Relaxed structures from a DFT study of an O dangling bond (backed by one Si) near the interface of SiO2 on Si(001) (model 3)

They can include metastable forms and reference structures, such as a clean host or a free molecule. Learned potentials proposed many of the starting structures, and made any amorphous part.

A periodic cell (H11O138Si266, net moment 1 μB), relaxed in HSE06:
415
Lattice="10.8886 10.8886 0 -10.8886 10.8886 0 0.5359 0.1607 30.0152" pbc="T T T"
O -8.069 8.185 0.178
O 2.819 8.187 0.176
O -2.575 2.706 0.286
O -2.564 13.589 0.275
Si 1.665 7.094 0.622
Si -6.951 9.306 0.649
Si 3.941 9.305 0.645
Si -6.485 14.998 0.626
Si 4.411 14.999 0.642
Si 1.666 17.982 0.625
Si -9.598 12.167 0.726
Si 1.296 12.161 0.727
Si -3.426 7.373 0.805
Si -1.735 9.1 0.765
Si -3.634 12.445 0.789
Si 7.249 12.446 0.798
Si -3.424 18.261 0.799
Si -1.736 19.99 0.763
Si -1.466 3.776 0.873
Si -1.45 14.658 0.853
Si 2.833 5.41 1.863
Si 2.836 16.301 1.867
Si -2.572 5.514 2.013
Si -5.305 8.205 1.968
Si 0.096 8.2 1.988
Si 5.586 8.202 1.964
Si -8.061 10.913 1.988
Si 2.831 10.908 1.989
Si -2.561 16.399 1.996
Si 0.095 19.091 1.986
Si -2.58 10.841 2.115
Si 8.307 10.84 2.116
Si -5.217 13.654 2.057
Si 5.671 13.651 2.072
Si 0.054 2.614 2.189
Si 0.06 13.501 2.185
Si 1.498 4.084 3.329
Si -6.661 6.761 3.281
Si 4.228 6.758 3.276
Si -6.659 12.271 3.335
Si 4.226 12.267 3.341
Si 1.499 14.972 3.329
Si -3.918 4.157 3.421
Si -1.167 6.787 3.397
Si -9.431 9.562 3.362
Si -4.041 9.566 3.423
Si 1.458 9.56 3.363
Si 6.847 9.562 3.422
Si -3.912 15.045 3.407
Si -1.167 17.674 3.391
Si -1.247 12.155 3.528
Si 9.639 12.154 3.53
Si 2.857 8.148 4.649
Si -8.032 8.151 4.65
Si 0.173 5.428 4.747
Si -5.332 5.468 4.743
Si -2.604 8.166 4.704
Si -8.028 13.623 4.702
Si 2.859 13.623 4.705
Si 0.172 16.317 4.745
Si -5.327 16.355 4.735
Si -2.604 19.052 4.701
Si -2.594 2.734 4.768
Si 0.149 10.844 4.828
Si -5.353 10.931 4.772
Si 5.536 10.928 4.774
Si -2.594 13.624 4.764
Si 0.148 21.732 4.828
Si -1.203 4.072 6.102
Si -3.956 6.822 6.09
Si 1.526 6.809 6.073
Si -6.709 9.518 6.066
Si -1.255 9.494 6.119
Si 4.179 9.516 6.067
Si -9.382 12.261 6.096
Si -3.97 12.28 6.114
Si 1.506 12.262 6.099
Si 6.919 12.278 6.116
Si -6.676 14.981 6.082
Si -1.204 14.962 6.099
Si 4.209 14.98 6.086
Si -3.955 17.709 6.088
Si 1.525 17.698 6.073
Si -1.255 20.381 6.117
Si -2.585 5.439 7.43
Si 0.134 8.141 7.439
Si -5.327 8.186 7.441
Si 5.562 8.184 7.44
Si -8.046 10.882 7.444
Si 2.844 10.882 7.444
Si -2.585 16.327 7.43
Si 0.134 19.029 7.439
Si 0.142 2.713 7.469
Si 2.867 5.455 7.455
Si -2.601 10.898 7.456
Si 8.288 10.895 7.456
Si -5.322 13.635 7.458
Si 0.14 13.604 7.469
Si 5.566 13.634 7.459
Si 2.864 16.344 7.456
Si 1.507 4.08 8.806
Si -1.219 6.782 8.791
Si 4.222 6.819 8.822
Si -3.977 9.549 8.809
Si 1.474 9.522 8.796
Si 6.913 9.548 8.809
Si -1.236 12.249 8.828
Si 9.653 12.247 8.828
Si -6.686 12.26 8.781
Si 4.204 12.259 8.783
Si -3.941 14.982 8.808
Si 1.505 14.97 8.808
Si 6.947 14.981 8.808
Si -1.219 17.67 8.792
Si 4.222 17.708 8.822
Si 1.474 20.41 8.796
Si -2.6 8.15 10.114
Si -2.6 19.038 10.116
Si 0.139 5.425 10.155
Si 2.839 8.184 10.171
Si -5.342 10.932 10.155
Si 0.129 10.874 10.171
Si 5.55 10.931 10.156
Si -8.015 13.613 10.164
Si -2.6 13.619 10.189
Si 2.873 13.613 10.164
Si 8.289 13.618 10.189
Si -5.29 16.343 10.169
Si 0.137 16.314 10.159
Si 5.599 16.342 10.168
Si 2.838 19.071 10.173
Si 0.129 21.761 10.171
Si -1.216 4.088 11.535
Si -3.927 6.813 11.522
Si 1.5 6.774 11.512
Si -1.264 9.494 11.482
Si 9.625 9.493 11.484
Si -6.703 9.587 11.513
Si 4.187 9.588 11.512
Si -9.372 12.239 11.504
Si 1.517 12.239 11.505
Si -4.013 12.288 11.541
Si 6.88 12.286 11.546
Si -6.642 14.976 11.524
Si -1.216 14.977 11.537
Si 4.246 14.974 11.524
Si -3.927 17.702 11.524
Si 1.499 17.663 11.518
Si 0.169 2.705 12.842
Si 0.07 8.091 12.824
Si -5.315 8.218 12.801
Si 5.575 8.221 12.802
Si -2.674 10.839 12.798
Si 8.223 10.84 12.805
Si 0.168 13.593 12.843
Si 0.071 18.984 12.831
Si 2.911 5.449 12.879
Si -2.57 5.452 12.908
Si -8.041 10.924 12.936
Si 2.848 10.923 12.937
Si -2.57 16.341 12.91
Si 2.909 16.334 12.882
Si -5.33 13.665 12.979
Si 5.558 13.663 12.98
Si -1.287 12.2 14.048
Si 1.433 9.44 14.118
Si 9.611 12.2 14.06
Si 1.433 20.335 14.126
Si 1.559 4.052 14.202
Si 4.278 6.891 14.19
Si -4.008 9.522 14.235
Si 6.882 9.524 14.238
Si 1.559 14.936 14.208
Si 4.277 17.777 14.19
Si -1.233 6.793 14.313
Si 6.964 15.049 14.328
Si -3.924 15.051 14.33
Si -1.232 17.68 14.316
Si -6.693 12.297 14.365
Si 4.194 12.297 14.369
Si -0.008 10.753 15.374
Si 10.882 10.752 15.395
Si 2.817 8.176 15.51
Si -2.509 13.561 15.502
Si 8.378 13.561 15.505
Si 2.818 19.064 15.509
Si 0.215 5.39 15.559
Si -5.129 5.761 15.641
Si 5.762 5.767 15.641
Si -2.645 8.186 15.628
Si 8.24 8.184 15.63
Si 0.215 16.277 15.562
Si 3.038 2.978 15.733
Si -5.309 10.9 15.656
Si 5.581 10.9 15.66
Si 3.032 13.859 15.747
O 1.051 11.768 16.102
O 1.041 0.853 16.171
Si -0.786 3.654 16.748
Si -0.784 14.54 16.75
Si 4.212 4.634 16.844
Si 4.208 15.518 16.849
Si 1.784 6.56 16.865
Si -6.881 9.631 16.876
Si 4.006 9.633 16.878
Si 9.382 9.747 16.882
Si -1.499 9.753 16.879
Si -3.624 12.041 16.892
Si 7.264 12.043 16.9
Si 1.784 17.45 16.866
O 2.333 2.627 17.225
Si 0.81 12.904 17.23
O 2.325 13.496 17.236
Si 0.82 2.037 17.25
Si -3.987 7.128 17.251
Si 6.898 7.133 17.253
O 3.005 5.607 17.401
O -2.547 10.91 17.404
O 8.345 10.913 17.411
O 3.005 16.498 17.403
H -7.793 10.565 17.59
H 3.094 10.57 17.589
H -1.199 4.052 18.105
O -5.882 14.896 18.117
H -1.199 14.933 18.107
O 5.008 14.899 18.123
O 1.053 7.199 18.17
O -0.907 8.988 18.201
O -4.142 12.895 18.182
O 6.747 12.897 18.191
O 1.055 18.094 18.169
O -0.909 19.878 18.208
Si -5.518 8.536 18.38
Si 5.369 8.541 18.384
O 0.344 1.352 18.632
O 0.286 12.14 18.554
O -3.346 4.455 18.9
O -1.343 6.442 18.944
Si -0.283 7.676 18.928
Si -4.584 14.295 18.853
Si 6.3 14.294 18.866
O -3.343 15.346 18.882
O -1.343 17.327 18.933
Si -0.283 18.561 18.926
Si -2.915 6.018 19.126
Si -2.913 16.906 19.122
O -4.905 9.813 19.233
O 5.981 9.817 19.24
O -6.129 7.522 19.526
O 4.765 7.522 19.53
Si 0.017 12.133 20.141
Si 0.027 1.239 20.198
O 0.154 8.13 20.415
O -5.043 14.004 20.357
O 5.827 13.998 20.365
O 0.147 19.002 20.42
O -1.568 12.07 20.516
O 9.325 12.056 20.529
O -3.175 6.307 20.717
Si -5.24 10.396 20.711
Si 5.649 10.393 20.722
O -10.198 10.748 20.734
O 0.688 10.773 20.726
O -6.225 11.674 20.736
O 0.658 13.488 20.703
O -3.169 17.187 20.714
O 4.662 11.666 20.756
O 0.642 2.554 20.894
O -7.62 13.85 20.995
O 3.248 13.831 21.02
Si -6.328 7.668 21.132
Si 4.571 7.663 21.138
Si -6.156 13.219 21.211
Si 4.712 13.216 21.224
O 1.599 4.968 21.407
Si 0.037 9.433 21.365
O -3.856 10.883 21.359
O 7.034 10.879 21.369
O 1.596 15.841 21.431
Si 0.034 20.299 21.375
O 3.051 7.254 21.492
O -5.98 9.204 21.53
O 4.923 9.195 21.542
O 3.043 18.138 21.486
Si 1.832 3.369 21.594
O -1.544 9.697 21.609
O 9.344 9.684 21.625
Si -2.299 11.125 21.622
Si 8.59 11.113 21.635
Si 1.782 14.222 21.588
O -5.359 6.699 21.976
O 5.533 6.683 21.975
Si -3.875 6.106 22.17
Si -3.867 16.985 22.169
Si 2.337 6.077 22.335
Si 2.339 16.956 22.334
O -3.926 4.551 22.632
O -3.913 15.43 22.633
O -5.662 13.388 22.739
O 0.773 9.164 22.766
O 5.217 13.391 22.752
O 0.774 20.036 22.774
O 3.46 5.22 23.117
O -2.145 11.804 23.069
O 8.757 11.801 23.076
O 1.534 13.696 23.09
O 3.484 16.139 23.13
O 1.66 2.887 23.167
O 1.349 6.71 23.431
O -3.154 6.939 23.357
O 1.356 17.586 23.441
O -3.147 17.825 23.354
Si -4.689 14.367 23.589
Si 6.2 14.37 23.59
H 1.969 14.119 23.834
Si 0.663 8.075 23.949
Si 0.669 18.949 23.961
O -0.864 7.745 24.261
O -0.859 18.625 24.276
O -3.678 13.432 24.428
O 7.22 13.439 24.421
Si -2.797 12.08 24.511
Si 8.099 12.086 24.514
Si 3.921 5.112 24.655
Si -2.298 7.208 24.703
O -5.568 15.205 24.652
O 5.326 15.204 24.667
Si 3.925 15.991 24.665
Si -2.299 18.096 24.706
O -3.704 10.797 24.951
O 7.189 10.808 24.954
O 4.12 6.592 25.264
O 1.355 8.65 25.268
O 2.737 15.099 25.324
O 4.074 17.438 25.347
O 1.366 19.525 25.278
O 2.754 4.302 25.396
O -2.148 5.814 25.526
O -1.568 12.327 25.529
O 9.327 12.333 25.529
O -2.155 16.701 25.531
O -2.937 8.356 25.66
O 7.948 8.36 25.656
O -5.447 8.813 25.752
O 5.441 8.843 25.759
Si -4.004 9.543 25.941
Si 6.89 9.555 25.944
H -8.043 10.594 25.886
H 2.851 10.589 25.892
O 0.764 2.684 26.176
O 0.765 13.568 26.179
Si -6.343 7.642 26.443
Si 4.551 7.645 26.41
Si -8.74 9.432 26.445
Si 2.149 9.425 26.441
Si 2.042 3.563 26.622
Si 2.04 14.448 26.628
Si -0.722 2.234 26.653
Si -0.729 13.114 26.652
O -1.527 3.606 26.997
Si -1.902 5.186 26.999
O 3.234 8.354 27.035
O -1.523 14.492 26.994
Si -1.908 16.071 27.001
O -7.649 8.376 27.057
O -7.749 13.489 27.317
O 3.139 13.507 27.337
O -3.957 10.162 27.445
O 6.942 10.174 27.447
O -5.557 15.007 27.425
O 5.326 15.022 27.436
O 5.388 6.801 27.523
O -5.493 6.815 27.558
O 1.102 9.94 27.567
O 1.634 15.651 27.614
O 1.096 20.837 27.564
O 1.624 4.718 27.665
O -0.683 6.018 27.696
O -0.691 16.904 27.703
O -3.27 5.374 27.833
O -5.51 12.312 27.77
O 5.378 12.321 27.771
O -3.274 16.255 27.836
O -0.533 12.056 27.871
O 10.351 12.063 27.875
Si -6.312 13.692 28.013
Si 4.583 13.701 28.028
Si -4.859 16.315 28.099
Si 6.039 16.322 28.115
Si -4.728 11.1 28.515
Si 6.16 11.106 28.516
Si 0.579 5.513 28.587
Si 0.142 10.754 28.581
Si 11.027 10.761 28.58
Si 0.584 16.404 28.576
O -0.958 9.732 29.205
O 9.928 9.737 29.203
O 1.386 6.711 29.313
O -5.776 10.174 29.332
O 5.11 10.177 29.326
O 1.388 17.593 29.315
H -3.173 7.28 29.391
H -3.177 18.171 29.385
O -3.668 11.799 29.506
O 7.212 11.807 29.513
O -6.487 14.01 29.595
O 4.409 14.011 29.608
O 0.014 15.337 29.635
O -0.016 4.479 29.662
O -5.123 16.236 29.703
O 5.787 16.228 29.72
H 2.377 2.375 29.762
H 2.384 13.256 29.762
O -9.929 11.232 29.886
O 0.962 11.231 29.885

A periodic cell (H11O138Si266, charge -1), relaxed in HSE06:
415
Lattice="10.8886 10.8886 0 -10.8886 10.8886 0 0.5359 0.1607 30.0152" pbc="T T T"
O -8.063 8.189 0.179
O 2.821 8.189 0.176
O -2.581 2.712 0.3
O -2.561 13.59 0.275
Si 1.667 7.092 0.61
Si -6.946 9.315 0.643
Si 3.946 9.306 0.638
Si -6.485 14.993 0.608
Si 4.418 15.002 0.635
Si 1.672 17.986 0.623
Si 1.289 1.283 0.711
Si 1.298 12.163 0.725
Si -3.424 7.375 0.806
Si -1.73 9.1 0.762
Si -3.631 12.443 0.784
Si 7.248 12.45 0.811
Si -3.421 18.266 0.796
Si -1.731 19.996 0.756
Si -1.478 3.786 0.888
Si -1.449 14.661 0.852
Si 2.836 5.408 1.852
Si 2.841 16.303 1.864
Si -2.582 5.519 2.028
Si -5.303 8.211 1.964
Si 0.098 8.197 1.983
Si 5.587 8.204 1.962
Si -8.064 10.918 1.98
Si 2.834 10.909 1.985
Si -5.221 13.65 2.046
Si -2.562 16.402 1.993
Si 0.097 19.093 1.982
Si -2.576 10.841 2.112
Si 8.312 10.84 2.119
Si 5.668 13.656 2.078
Si 0.055 2.616 2.183
Si 0.062 13.503 2.183
Si 1.499 4.085 3.322
Si -6.659 6.764 3.279
Si 4.228 6.756 3.27
Si -6.66 12.271 3.33
Si 4.224 12.268 3.341
Si 1.502 14.974 3.326
Si -3.925 4.161 3.432
Si -1.167 6.79 3.4
Si -9.43 9.566 3.357
Si -4.038 9.568 3.421
Si 1.459 9.559 3.358
Si 6.848 9.563 3.421
Si -3.917 15.043 3.398
Si -1.166 17.675 3.388
Si -1.246 12.156 3.526
Si 9.643 12.156 3.53
Si 2.858 8.147 4.645
Si -8.033 8.153 4.647
Si 0.174 5.427 4.745
Si -5.337 5.472 4.749
Si -2.603 8.169 4.705
Si -8.028 13.625 4.698
Si 2.857 13.624 4.705
Si 0.172 16.318 4.742
Si -5.328 16.354 4.73
Si -2.604 19.052 4.7
Si -2.594 2.734 4.769
Si 0.15 10.844 4.824
Si -5.354 10.932 4.769
Si 5.537 10.928 4.773
Si -2.596 13.625 4.758
Si 0.149 21.733 4.827
Si -1.202 4.073 6.101
Si -3.956 6.824 6.092
Si 1.526 6.809 6.072
Si -6.709 9.519 6.065
Si -1.254 9.497 6.119
Si 4.179 9.515 6.065
Si -9.381 12.263 6.095
Si -3.97 12.281 6.112
Si 1.504 12.261 6.098
Si 6.918 12.278 6.117
Si -6.677 14.981 6.079
Si -1.205 14.962 6.096
Si 4.205 14.981 6.089
Si -3.956 17.707 6.085
Si 1.524 17.7 6.071
Si -1.255 20.381 6.116
Si -2.586 5.439 7.431
Si 0.134 8.141 7.438
Si -5.328 8.187 7.442
Si 5.562 8.183 7.439
Si -8.046 10.883 7.443
Si 2.842 10.881 7.443
Si -2.586 16.327 7.428
Si 0.133 19.029 7.439
Si 0.142 2.713 7.468
Si 2.866 5.454 7.454
Si -2.602 10.899 7.456
Si 8.287 10.895 7.456
Si -5.323 13.635 7.457
Si 0.138 13.603 7.468
Si 5.565 13.635 7.459
Si 2.86 16.345 7.458
Si 1.506 4.079 8.806
Si -1.219 6.782 8.792
Si 4.222 6.818 8.822
Si 1.474 9.521 8.796
Si 6.911 9.546 8.808
Si -3.978 9.55 8.809
Si -1.238 12.249 8.829
Si 9.653 12.247 8.828
Si -6.686 12.26 8.781
Si 4.202 12.259 8.782
Si -3.942 14.981 8.807
Si 1.502 14.969 8.808
Si 6.946 14.981 8.808
Si -1.22 17.67 8.791
Si 4.22 17.709 8.823
Si 1.473 20.41 8.796
Si -2.602 8.149 10.115
Si -2.601 19.038 10.116
Si 0.137 5.423 10.156
Si 2.838 8.182 10.172
Si -5.344 10.931 10.156
Si 0.127 10.873 10.171
Si 5.546 10.93 10.154
Si -8.017 13.612 10.165
Si -2.603 13.619 10.191
Si 2.871 13.613 10.164
Si 8.287 13.618 10.19
Si -5.291 16.341 10.17
Si 0.135 16.314 10.158
Si 5.597 16.342 10.169
Si 2.837 19.072 10.173
Si 0.128 21.761 10.172
Si -1.217 4.086 11.537
Si -3.928 6.812 11.524
Si 1.499 6.771 11.515
Si -1.266 9.492 11.483
Si 9.623 9.493 11.485
Si -6.705 9.587 11.514
Si 4.186 9.586 11.513
Si -9.374 12.238 11.507
Si 1.515 12.239 11.505
Si -4.015 12.287 11.543
Si 6.875 12.285 11.543
Si -6.644 14.973 11.526
Si -1.219 14.977 11.538
Si 4.245 14.974 11.525
Si -3.928 17.701 11.524
Si 1.497 17.662 11.517
Si 0.165 2.703 12.846
Si 0.068 8.089 12.825
Si -5.317 8.218 12.803
Si 5.573 8.219 12.803
Si -2.676 10.838 12.799
Si 8.214 10.838 12.802
Si 0.165 13.592 12.844
Si 0.068 18.98 12.83
Si 2.907 5.443 12.883
Si -2.572 5.45 12.911
Si -8.043 10.922 12.94
Si 2.846 10.923 12.936
Si -2.573 16.34 12.912
Si 2.907 16.334 12.883
Si -5.332 13.663 12.983
Si 5.558 13.663 12.981
Si 1.432 9.438 14.118
Si -1.291 12.199 14.051
Si 9.6 12.198 14.056
Si 1.429 20.33 14.127
Si 1.557 4.045 14.21
Si 4.277 6.886 14.189
Si -4.009 9.522 14.238
Si 6.88 9.521 14.24
Si 1.556 14.937 14.209
Si 4.274 17.776 14.192
Si -1.232 6.789 14.317
Si -3.928 15.05 14.332
Si 6.966 15.046 14.333
Si -1.236 17.681 14.318
Si -6.698 12.296 14.37
Si 4.192 12.296 14.368
Si -0.01 10.752 15.375
Si 10.88 10.758 15.388
Si 2.815 8.172 15.505
Si -2.514 13.559 15.505
Si 8.383 13.562 15.514
Si 2.815 19.063 15.513
Si 0.212 5.383 15.566
Si -5.129 5.762 15.641
Si 5.759 5.763 15.644
Si -2.645 8.186 15.629
Si 8.242 8.186 15.636
Si 0.21 16.276 15.565
Si 3.029 2.967 15.749
Si -5.312 10.899 15.66
Si 5.578 10.901 15.658
Si 3.031 13.858 15.745
O 1.048 0.891 16.105
O 1.048 11.772 16.097
Si -0.777 3.647 16.766
Si -0.787 14.536 16.753
Si 4.207 15.519 16.848
Si 4.207 4.626 16.851
Si 1.782 6.559 16.865
Si -6.883 9.63 16.881
Si 4.006 9.627 16.871
Si -1.5 9.753 16.881
Si 9.388 9.754 16.89
Si -3.63 12.043 16.901
Si 7.26 12.043 16.902
Si 1.778 17.449 16.87
O 2.33 2.606 17.236
Si 0.809 12.901 17.233
O 2.324 13.496 17.233
Si 0.816 2.01 17.259
Si -3.988 7.129 17.251
Si 6.902 7.125 17.259
O 3.005 5.61 17.392
O -2.547 10.911 17.4
O 8.333 10.907 17.405
O 3 16.495 17.399
H -7.798 10.567 17.584
H 3.09 10.565 17.575
H -1.206 4.057 18.112
O -5.874 14.894 18.11
H -1.205 14.931 18.109
O 5.005 14.898 18.119
O 1.052 7.214 18.158
O -0.908 8.991 18.201
O -4.144 12.893 18.187
O 6.739 12.898 18.189
O 1.049 18.09 18.172
O -0.916 19.867 18.205
Si -5.518 8.536 18.386
Si 5.364 8.534 18.382
O 0.289 1.234 18.564
O 0.295 12.132 18.556
O -3.349 4.46 18.886
O -1.343 6.448 18.933
Si -0.279 7.68 18.93
Si -4.598 14.286 18.879
Si 6.299 14.298 18.866
O -3.349 15.335 18.892
O -1.344 17.32 18.936
Si -0.288 18.559 18.937
Si -2.909 6.018 19.125
Si -2.913 16.892 19.137
O -4.899 9.806 19.233
O 5.972 9.819 19.222
O -6.128 7.514 19.523
O 4.753 7.52 19.515
Si 0.029 12.124 20.146
Si 0.044 1.26 20.172
O 0.158 8.135 20.412
O -5.068 13.991 20.367
O 5.829 14.017 20.366
O 0.144 19.007 20.424
O 9.329 12.047 20.507
O -1.555 12.062 20.517
O 0.675 2.601 20.711
O -3.171 6.304 20.713
Si -5.235 10.398 20.715
Si 5.644 10.389 20.711
O -10.195 10.753 20.718
O 0.705 10.77 20.733
O -6.215 11.663 20.73
O 4.676 11.68 20.741
O 0.671 13.485 20.699
O -3.158 17.172 20.726
O -7.653 13.828 20.994
O 3.256 13.835 21.033
Si -6.321 7.663 21.132
Si 4.534 7.66 21.127
Si -6.214 13.218 21.224
Si 4.723 13.221 21.226
O 1.598 4.913 21.437
Si 0.057 9.428 21.377
O -3.838 10.858 21.356
O 7.039 10.853 21.35
O 1.598 15.842 21.425
Si 0.044 20.319 21.372
O 3.027 7.225 21.463
O -5.961 9.192 21.53
O 4.876 9.207 21.51
O 3.048 18.135 21.484
O -1.522 9.697 21.625
O 9.354 9.689 21.637
Si -2.289 11.119 21.627
Si 8.596 11.118 21.616
Si 1.787 14.224 21.588
Si 1.781 3.264 21.756
O -5.358 6.682 21.969
O 5.549 6.733 21.958
Si -3.867 6.103 22.168
Si -3.88 16.992 22.177
Si 2.338 6.014 22.321
Si 2.338 16.959 22.331
O -3.914 4.549 22.636
O -5.635 13.347 22.734
O -3.948 15.445 22.652
O 0.795 9.155 22.772
O 5.233 13.39 22.753
O 0.787 20.033 22.767
O 3.55 5.299 23.11
O -2.137 11.809 23.069
O 8.725 11.815 23.056
O 1.528 13.707 23.092
O 3.48 16.137 23.128
O 1.671 2.824 23.219
O 1.386 6.699 23.44
O -3.155 6.946 23.353
O 1.356 17.584 23.44
O -3.141 17.828 23.357
Si -4.714 14.352 23.592
Si 6.212 14.37 23.595
H 1.965 14.131 23.834
Si 0.689 8.046 23.943
Si 0.675 18.956 23.954
O -0.85 7.731 24.244
O -0.851 18.631 24.283
O -3.664 13.445 24.43
O 7.222 13.446 24.441
Si -2.795 12.092 24.506
Si 8.109 12.094 24.506
Si 3.934 5.132 24.645
Si -2.283 7.209 24.691
O -5.592 15.155 24.68
O 5.329 15.207 24.664
Si 3.929 15.994 24.66
Si -2.293 18.101 24.704
O -3.695 10.805 24.953
O 7.201 10.816 24.962
O 4.219 6.607 25.261
O 1.345 8.639 25.279
O 2.742 15.104 25.327
O 4.08 17.441 25.342
O 1.379 19.52 25.275
O 2.743 4.445 25.456
O -2.155 5.816 25.521
O -1.561 12.331 25.527
O 9.338 12.327 25.52
O -2.145 16.706 25.532
O -2.918 8.363 25.648
O 7.955 8.362 25.662
O -5.431 8.809 25.746
O 5.453 8.879 25.801
Si -3.989 9.545 25.931
H -8.038 10.604 25.882
H 2.86 10.57 25.889
Si 6.911 9.568 25.954
O 0.778 2.69 26.186
O 0.775 13.567 26.182
Si -6.332 7.645 26.437
Si 4.581 7.651 26.421
Si -8.729 9.438 26.435
Si 2.157 9.405 26.438
Si -0.704 2.235 26.631
Si 2.054 3.58 26.593
Si -0.722 13.115 26.649
Si 2.052 14.445 26.629
O -1.528 3.598 26.988
Si -1.891 5.179 26.985
O 3.243 8.338 27.035
O -1.51 14.495 26.999
Si -1.894 16.076 26.999
O -7.635 8.382 27.053
O -7.711 13.501 27.256
O 3.155 13.503 27.332
O -3.95 10.156 27.442
O -5.513 15.017 27.429
O 5.343 15.019 27.436
O 6.984 10.186 27.463
O -5.486 6.812 27.553
O 5.414 6.822 27.555
O 1.12 9.936 27.574
O 1.652 15.639 27.629
O 1.106 20.829 27.564
O 1.631 4.659 27.728
O -0.663 6.006 27.675
O -0.669 16.906 27.695
O -3.253 5.376 27.836
O -5.489 12.321 27.765
O 5.392 12.319 27.774
O -0.524 12.054 27.868
O 10.355 12.061 27.862
O -3.246 16.271 27.854
Si -6.295 13.705 27.981
Si 4.598 13.7 28.023
Si -4.834 16.328 28.106
Si 6.055 16.323 28.108
Si -4.719 11.103 28.505
Si 6.177 11.105 28.518
Si 0.584 5.503 28.587
Si 0.152 10.751 28.575
Si 11.031 10.764 28.565
Si 0.596 16.403 28.575
O -0.95 9.732 29.203
O 9.933 9.74 29.199
O 1.389 6.715 29.304
O -5.771 10.183 29.328
O 5.12 10.173 29.321
O 1.399 17.594 29.315
H -3.167 7.273 29.393
H -3.173 18.18 29.383
O -3.655 11.79 29.503
O 7.209 11.809 29.533
O -6.491 14.018 29.568
O 4.417 14.012 29.605
O 0.017 15.346 29.64
H 2.379 2.379 29.748
O -0.042 4.52 29.691
O -5.101 16.234 29.713
O 5.796 16.23 29.716
H 2.389 13.26 29.763
O -9.93 11.233 29.88
O 0.963 11.233 29.886
